Relaxed surfaces of Co2MnAl (Fm-3m)

Miller indices refer to the conventional cell with roughly a = 5.7 Å. A slab's termination, or an adsorbate's site, needn't be the most stable one. Unless it was free, the lattice is the bulk crystal's, which may come from another functional.

A (100) slab (4 Al, 8 Co and 4 Mn atoms, net moment 20.9 μB), relaxed in r2SCAN with the first 8 atoms held:
16
Lattice="4.003 0 0 0 4.003 0 0 0 24.1868" pbc="T T F"
Co 2.001 0 9.971
Co 0 2.001 9.971
Mn 0 0 11.386
Al 2.001 2.001 11.386
Co 2.001 0 12.801
Co 0 2.001 12.801
Al 0 0 14.216
Mn 2.001 2.001 14.216
Co 2.001 0 6.975
Co 0 2.001 6.975
Al 0 0 8.549
Mn 2.001 2.001 8.547
Co 2.001 0 15.676
Co 0 2.001 15.676
Al 2.001 2.001 16.965
Mn 0 0 17.08

A (210) slab (18 Al, 36 Co and 18 Mn atoms, net moment 94.3 μB), relaxed in r2SCAN:
72
Lattice="5.6611 0 0 0 12.6585 0 0 0 25.6727" pbc="T T F"
Mn 0 0.074 7.127
Al 2.831 0.063 7.227
Co 1.434 10.787 7.665
Co 4.227 10.787 7.665
Co 1.471 4.768 7.818
Co 4.19 4.768 7.818
Al 0 2.65 8.397
Mn 2.831 2.637 8.365
Mn 0 8.856 8.366
Al 2.831 8.87 8.389
Co 1.456 6.87 8.928
Co 4.205 6.87 8.928
Co 1.396 0.711 9.001
Co 4.265 0.711 9.001
Al 0 11.414 9.601
Mn 2.831 11.403 9.605
Mn 0 5.061 9.752
Al 2.831 5.051 9.816
Co 1.41 9.496 10.249
Co 4.251 9.496 10.249
Co 1.415 3.171 10.325
Co 4.246 3.171 10.325
Mn 0 1.281 10.932
Al 2.831 1.265 10.926
Al 0 7.594 10.922
Mn 2.831 7.595 10.922
Co 1.408 12.022 11.521
Co 4.253 12.022 11.521
Co 1.411 5.719 11.635
Co 4.25 5.719 11.635
Al 2.831 10.119 12.149
Al 0 3.8 12.242
Mn 2.831 3.804 12.246
Mn 0 10.119 12.155
Co 1.419 1.899 12.836
Co 4.242 1.899 12.836
Co 1.409 8.228 12.836
Co 4.252 8.228 12.836
Al 0 12.656 13.431
Mn 2.831 12.652 13.427
Mn 0 6.337 13.518
Al 2.831 6.337 13.523
Co 1.411 10.737 14.037
Co 4.25 10.737 14.037
Co 1.408 4.434 14.151
Co 4.253 4.434 14.151
Mn 0 2.517 14.74
Al 2.831 2.533 14.747
Al 0 8.862 14.751
Mn 2.831 8.861 14.75
Co 1.415 0.627 15.347
Co 4.246 0.627 15.347
Co 1.41 6.96 15.424
Co 4.251 6.96 15.424
Mn 0 11.395 15.921
Al 2.831 11.406 15.857
Al 0 5.042 16.072
Mn 2.831 5.053 16.068
Co 1.396 3.087 16.672
Co 4.265 3.087 16.672
Co 1.456 9.586 16.745
Co 4.205 9.586 16.745
Al 0 1.148 17.276
Mn 2.831 1.16 17.307
Mn 0 7.6 17.306
Al 2.831 7.586 17.284
Co 1.471 11.688 17.855
Co 4.19 11.688 17.855
Co 1.434 5.67 18.008
Co 4.227 5.67 18.008
Al 2.831 3.735 18.445
Mn 0 3.723 18.545

A (331) slab (16 Al, 32 Co and 16 Mn atoms, net moment 85.2 μB), relaxed in r2SCAN:
64
Lattice="4.003 0 0 0 17.4485 0 0 0 24.6699" pbc="T T F"
Mn 0 17.426 7.146
Co 2.001 15.967 7.459
Co 0 7.327 7.612
Al 2.001 5.857 7.765
Al 0 14.684 7.843
Co 2.001 13.328 8.03
Co 0 4.595 8.078
Mn 2.001 3.232 8.444
Mn 0 11.945 8.475
Co 0 1.865 8.741
Co 2.001 10.515 8.702
Al 2.001 0.445 9.083
Co 2.001 7.815 9.188
Al 0 9.237 9.183
Co 0 16.544 9.402
Mn 2.001 15.144 9.724
Mn 0 6.4 9.768
Co 2.001 5.034 10.071
Co 0 13.775 10.072
Al 0 3.674 10.402
Al 2.001 12.397 10.356
Co 2.001 2.284 10.696
Co 0 11.038 10.739
Mn 0 0.92 11.032
Mn 2.001 9.643 11.011
Co 0 8.266 11.384
Co 2.001 16.988 11.355
Al 2.001 6.892 11.643
Al 0 15.618 11.687
Co 0 5.512 12.026
Co 2.001 14.228 12.011
Mn 2.001 4.12 12.332
Mn 0 12.87 12.338
Co 2.001 11.478 12.644
Co 0 2.762 12.659
Al 2.001 1.372 12.982
Al 0 10.097 13.027
Co 0 0.002 13.315
Co 2.001 8.723 13.286
Mn 2.001 16.069 13.638
Mn 0 7.346 13.659
Co 2.001 5.952 13.931
Co 0 14.705 13.974
Al 0 4.592 14.314
Al 2.001 13.315 14.267
Co 2.001 3.215 14.598
Co 0 11.955 14.599
Mn 0 1.845 14.945
Mn 2.001 10.589 14.902
Co 2.001 0.445 15.268
Al 2.001 7.752 15.486
Co 0 9.174 15.482
Al 0 16.544 15.587
Co 2.001 15.124 15.929
Co 0 6.474 15.968
Mn 2.001 5.045 16.194
Mn 0 13.757 16.226
Co 0 3.661 16.64
Co 2.001 12.394 16.591
Al 2.001 2.305 16.827
Al 0 11.133 16.905
Co 2.001 9.663 17.058
Co 0 1.022 17.21
Mn 2.001 17.012 17.523
